Relaxed structures: P4/mbm Nb3Si2(110) on Imma Zn2SnO4(010) [spinel (110)]

3 cells of Nb3Si2(110) on 2 of Zn2SnO4(010), with [001] along [10-1]; the film is strained by +4.0% and +0.0% in the plane and −1.2% along its normal. The learned potential PET-MAD placed the film on the substrate, for up to three pairs of terminations. DFT then relaxed up to 6 Å on each side of the interface, with the rest of the substrate held and the rest of the film rigid, and the same atoms of each slab alone.

The interface (54 Nb, 128 O, 36 Si, 32 Sn and 64 Zn atoms), relaxed in r2SCAN+rVV10:
314
Lattice="5.9844 8.6596 0 -5.9844 8.6596 0 0 0 51.2" pbc="T T F"
O -1.537 4.571 6.644
O 1.538 4.571 6.646
O -4.531 8.418 6.644
O -1.456 8.416 6.645
O 1.453 8.418 6.644
O 4.529 8.416 6.645
O -1.537 13.231 6.644
O 1.538 13.231 6.646
Zn -4.488 6.496 6.883
Zn -1.495 6.494 6.88
Zn 1.496 6.496 6.883
Zn -1.495 15.153 6.88
Zn 0.001 3.574 7.075
Zn -2.993 9.413 7.075
Zn 2.992 9.413 7.075
Zn 0.001 12.234 7.075
Sn 0 0.033 8.035
Sn 0 8.693 8.035
Sn -2.99 12.953 8.036
Sn 2.994 12.953 8.036
O -0.001 2.065 8.221
O -2.991 6.356 8.194
O 2.993 6.356 8.194
O 0.001 6.633 8.195
O -0.001 10.725 8.221
O -2.993 10.922 8.222
O 2.991 10.922 8.222
O 0.001 15.292 8.195
Zn -1.496 2.165 9.736
Zn 1.496 2.165 9.736
O -1.6 4.269 9.683
O 1.601 4.268 9.682
O -4.593 8.72 9.682
O -1.391 8.72 9.682
O 1.391 8.72 9.682
O 4.593 8.72 9.682
Zn -1.496 10.824 9.736
Zn 1.496 10.824 9.736
O -1.6 12.928 9.683
O 1.6 12.928 9.682
Zn 0 5.482 9.769
Zn -2.992 7.506 9.769
Zn 2.993 7.506 9.769
Zn 0 14.142 9.769
Sn 0 0 11.242
O -0.002 2.042 11.162
Sn -2.992 4.33 11.242
Sn 2.992 4.33 11.242
Sn 0 8.66 11.242
O -0.002 10.702 11.162
O -2.993 10.947 11.162
O 2.991 10.947 11.162
O -2.992 6.368 11.347
O 2.992 6.368 11.347
O 0 6.622 11.347
O 0 15.281 11.347
Zn 0 3.108 12.8
O -1.593 4.335 12.8
O 1.593 4.335 12.8
Zn -4.488 6.495 12.8
Zn -1.496 6.495 12.8
Zn 1.496 6.495 12.8
Zn 4.488 6.495 12.8
O -4.585 8.654 12.8
O -1.399 8.654 12.8
O 1.399 8.654 12.8
O 4.585 8.654 12.8
Zn -2.992 9.882 12.8
Zn 2.992 9.882 12.8
Zn 0 11.768 12.8
O -1.593 12.995 12.8
O 1.593 12.995 12.8
O -2.992 6.368 14.254
O 2.992 6.368 14.254
O 0 6.622 14.254
O 0 15.281 14.254
Sn 0 0 14.36
Sn -2.992 4.33 14.36
Sn 2.992 4.33 14.36
Sn 0 8.66 14.36
O 0 2.038 14.465
O 0 10.698 14.465
O -2.992 10.951 14.465
O 2.992 10.951 14.465
Zn -1.496 2.165 15.919
Zn 1.496 2.165 15.919
O -1.593 4.324 15.919
O 1.593 4.324 15.919
Zn 0 5.552 15.919
Zn -2.992 7.438 15.919
Zn 2.992 7.438 15.919
O -4.585 8.665 15.919
O -1.399 8.665 15.919
O 1.399 8.665 15.919
O 4.585 8.665 15.919
Zn -1.496 10.825 15.919
Zn 1.496 10.825 15.919
O -1.593 12.984 15.919
O 1.593 12.984 15.919
Zn 0 14.211 15.919
O 0 2.038 17.372
O 0 10.698 17.372
O -2.992 10.951 17.372
O 2.992 10.951 17.372
Sn 0 0 17.477
Sn -2.992 4.33 17.477
Sn 2.992 4.33 17.477
Sn 0 8.66 17.477
O -2.992 6.368 17.583
O 2.992 6.368 17.583
O 0 6.622 17.583
O 0 15.281 17.583
Zn 0 3.108 19.037
O -1.593 4.335 19.037
O 1.593 4.335 19.037
Zn -4.488 6.495 19.037
Zn -1.496 6.495 19.037
Zn 1.496 6.495 19.037
Zn 4.488 6.495 19.037
O -4.585 8.654 19.037
O -1.399 8.654 19.037
O 1.399 8.654 19.037
O 4.585 8.654 19.037
Zn -2.992 9.882 19.037
Zn 2.992 9.882 19.037
Zn 0 11.768 19.037
O -1.593 12.995 19.037
O 1.593 12.995 19.037
O -2.992 6.368 20.49
O 2.992 6.368 20.49
O 0 6.622 20.49
O 0 15.281 20.49
Sn 0 0 20.596
Sn -2.992 4.33 20.596
Sn 2.992 4.33 20.596
Sn 0 8.66 20.596
O 0 2.038 20.701
O 0 10.698 20.701
O -2.992 10.951 20.701
O 2.992 10.951 20.701
Zn -1.496 2.165 22.154
Zn 1.496 2.165 22.154
O -1.593 4.324 22.154
O 1.593 4.324 22.154
Zn 0 5.552 22.154
Zn -2.992 7.438 22.154
Zn 2.992 7.438 22.154
O -4.585 8.665 22.154
O -1.399 8.665 22.154
O 1.399 8.665 22.154
O 4.585 8.665 22.154
Zn -1.496 10.825 22.154
Zn 1.496 10.825 22.154
O -1.593 12.984 22.154
O 1.593 12.984 22.154
Zn 0 14.211 22.154
O 0 2.038 23.608
O 0 10.698 23.608
O -2.992 10.951 23.608
O 2.992 10.951 23.608
Sn 0 0 23.713
Sn -2.992 4.33 23.713
Sn 2.992 4.33 23.713
Sn 0 8.66 23.713
O -2.992 6.368 23.819
O 2.992 6.368 23.819
O 0 6.622 23.819
O 0 15.281 23.819
O -1.569 4.307 25.235
O -1.424 8.683 25.234
Zn 3.002 9.863 25.245
Zn -0.011 11.787 25.244
Zn 0.016 3.074 25.298
O 1.583 4.34 25.279
Zn -1.496 6.495 25.269
Zn 1.482 6.516 25.255
Zn 4.488 6.495 25.27
O 4.607 8.64 25.288
O -4.576 8.65 25.28
O 1.381 8.684 25.282
Zn -3.009 9.916 25.299
O -1.615 13.01 25.288
O 1.611 12.965 25.281
Zn 1.509 15.133 25.255
O -2.983 6.3 26.697
O 2.954 6.425 26.707
O -0.011 6.691 26.697
O 0.037 15.226 26.707
Sn -2.931 4.251 26.798
Sn 2.959 4.373 26.842
Sn -5.952 8.618 26.842
Sn -0.063 8.74 26.798
O -0.021 10.785 26.943
O 3.011 10.865 26.942
O 0.043 2.002 26.995
O -3.036 10.989 26.995
O -1.431 4.231 28.211
Zn 2.822 7.685 28.211
O -1.564 8.761 28.21
Zn 0.168 13.967 28.212
Zn 0.061 5.552 28.293
Zn -3.056 7.44 28.293
O 4.596 8.562 28.358
Zn 4.474 10.685 28.377
Zn -1.484 10.966 28.378
O -1.606 13.09 28.358
Zn 1.495 2.167 28.479
O 1.677 4.435 28.452
O -4.672 8.558 28.453
O 1.183 8.775 28.452
Zn 1.495 10.825 28.458
O 1.807 12.877 28.451
O -0.012 1.764 29.879
Sn -2.596 4.405 29.934
O -3.173 6.395 29.927
O 0.178 6.596 29.928
Sn -0.399 8.585 29.934
O 3.005 10.604 29.87
O -0.014 11.051 29.871
O -2.982 11.23 29.88
Sn 3.102 4.769 30.005
O 3.044 6.877 30.01
O -0.053 14.775 30.011
Sn -0.113 16.884 30.005
Si -0.283 1.948 31.549
Si -2.711 11.048 31.55
Si 3.379 7.356 31.625
Si -0.392 14.297 31.626
Nb 2.948 10.043 31.764
Nb 0.042 11.611 31.763
Si 1.226 4.158 31.861
Nb -3.77 6.268 31.904
Nb 0.774 6.726 31.906
Si -4.222 8.836 31.861
Nb -1.223 4.107 32.286
Nb -1.772 8.888 32.286
Si 0.665 9.336 32.908
Si 2.324 12.319 32.908
Si -1.498 6.498 33.045
Nb 5.447 8.061 32.967
Nb -2.46 13.593 32.968
Nb 1.495 2.167 33.484
Nb 2.516 7.933 34.076
Nb -1.442 10.837 34.124
Nb 4.431 10.818 34.124
Nb 0.473 13.722 34.076
Nb 0.532 5.088 34.203
Nb -3.527 7.906 34.203
Nb -2.559 5.055 34.909
Nb -0.437 7.941 34.908
Nb 1.494 10.828 34.896
Si 4.487 6.497 35.116
Si 0.427 0.663 35.236
Si -3.423 12.332 35.236
Nb 0.113 3.162 36.469
Si -0.492 5.785 36.468
Nb 2.108 6.048 36.469
Si -2.504 7.212 36.468
Si 1.502 8.672 36.468
Nb 4.103 8.935 36.469
Nb -3.109 9.832 36.467
Si -0.509 10.098 36.468
Si 3.497 11.559 36.468
Nb -1.114 12.719 36.467
Si 1.485 12.985 36.468
Nb 0.881 15.605 36.467
Si 0.499 0.724 37.661
Si 2.494 3.61 37.661
Si 4.488 6.497 37.661
Nb -2.496 5.054 38.076
Nb -0.501 7.94 38.076
Nb 1.493 10.827 38.076
Nb -1.496 2.168 38.814
Nb 0.499 5.055 38.814
Nb -3.491 7.941 38.816
Nb 2.493 7.941 38.814
Nb -1.496 10.828 38.816
Nb 0.498 13.714 38.816
Nb 1.496 2.166 39.538
Nb 3.491 5.053 39.538
Nb 5.486 7.939 39.538
Si -1.498 6.496 39.954
Si 0.497 9.383 39.954
Si 2.492 12.269 39.954
Nb -1.118 4.066 41.121
Nb -3.872 6.042 41.125
Nb 0.877 6.952 41.121
Nb -1.877 8.928 41.125
Nb 2.871 9.839 41.121
Nb 0.118 11.815 41.125
Si -0.527 1.474 41.163
Si 1.468 4.36 41.163
Si 3.463 7.247 41.163
Si -4.464 8.637 41.168
Si -2.469 11.524 41.168
Si -0.474 14.41 41.168
Si -1.494 6.492 42.305
Si 0.501 9.379 42.305
Si 2.496 12.266 42.305
Nb 1.487 2.175 42.678
Nb 3.482 5.061 42.678
Nb 5.477 7.948 42.678
Nb 0.469 5.087 43.517
Nb -3.455 7.889 43.516
Nb 2.464 7.974 43.517
Nb -1.461 10.776 43.516
Nb 4.459 10.861 43.517
Nb 0.534 13.662 43.516
Nb -2.495 5.051 44.038
Nb -0.501 7.938 44.038
Nb 1.494 10.824 44.038
Si -5.474 9.377 44.585
Si -3.48 12.264 44.585
Si -1.485 15.15 44.585

The strained slab of P4/mbm Nb3Si2(110) alone (54 Nb and 36 Si atoms), relaxed in r2SCAN+rVV10:
90
Lattice="5.9844 8.6596 0 -5.9844 8.6596 0 0 0 25.92" pbc="T T F"
Si -0.463 1.428 6.495
Si 1.531 4.314 6.495
Si 3.526 7.201 6.495
Si -4.533 8.689 6.495
Si -2.538 11.576 6.495
Si -0.544 14.462 6.495
Nb -1.002 3.975 6.91
Nb -3.994 6.142 6.909
Nb 0.992 6.861 6.91
Nb -1.999 9.029 6.909
Nb 2.987 9.748 6.91
Nb -0.004 11.915 6.909
Si -1.501 6.502 7.623
Si 0.494 9.388 7.623
Si 2.489 12.275 7.623
Nb 1.491 2.172 8.225
Nb 3.486 5.059 8.225
Nb 5.481 7.945 8.225
Nb 0.49 5.056 8.926
Nb -3.491 7.947 8.926
Nb 2.485 7.943 8.926
Nb -1.496 10.833 8.926
Nb 4.479 10.83 8.926
Nb 0.498 13.72 8.926
Nb -2.498 5.059 9.686
Nb -0.503 7.945 9.686
Nb 1.491 10.832 9.686
Si 0.494 0.729 10.085
Si 2.489 3.615 10.085
Si 4.484 6.502 10.085
Nb 0.111 3.166 11.289
Si -0.495 5.79 11.287
Nb 2.105 6.052 11.289
Si -2.507 7.216 11.287
Si 1.499 8.676 11.287
Nb 4.1 8.939 11.289
Nb -3.112 9.836 11.287
Si -0.512 10.103 11.287
Si 3.494 11.563 11.287
Nb -1.117 12.723 11.287
Si 1.482 12.989 11.287
Nb 0.878 15.609 11.287
Si 0.496 0.728 12.48
Si 2.491 3.614 12.48
Si 4.485 6.501 12.48
Nb -2.499 5.058 12.896
Nb -0.504 7.944 12.896
Nb 1.491 10.831 12.896
Nb -1.499 2.172 13.633
Nb 0.496 5.059 13.633
Nb -3.494 7.946 13.636
Nb 2.49 7.945 13.633
Nb -1.499 10.832 13.636
Nb 0.495 13.719 13.636
Nb 1.493 2.17 14.357
Nb 3.488 5.057 14.357
Nb 5.483 7.944 14.357
Si -1.501 6.5 14.773
Si 0.494 9.387 14.773
Si 2.489 12.273 14.773
Nb -1.121 4.07 15.94
Nb -3.874 6.046 15.944
Nb 0.874 6.957 15.94
Nb -1.88 8.932 15.944
Nb 2.869 9.843 15.94
Nb 0.115 11.819 15.944
Si -0.53 1.478 15.982
Si 1.465 4.364 15.982
Si 3.46 7.251 15.982
Si -4.466 8.641 15.988
Si -2.472 11.528 15.988
Si -0.477 14.414 15.988
Si -1.497 6.497 17.125
Si 0.498 9.383 17.125
Si 2.493 12.27 17.125
Nb 1.484 2.179 17.498
Nb 3.479 5.065 17.498
Nb 5.474 7.952 17.498
Nb 0.466 5.091 18.336
Nb -3.458 7.893 18.335
Nb 2.461 7.978 18.336
Nb -1.464 10.78 18.335
Nb 4.456 10.865 18.336
Nb 0.531 13.666 18.335
Nb -2.498 5.055 18.857
Nb -0.503 7.942 18.857
Nb 1.491 10.828 18.857
Si -5.477 9.381 19.404
Si -3.482 12.268 19.404
Si -1.488 15.154 19.404
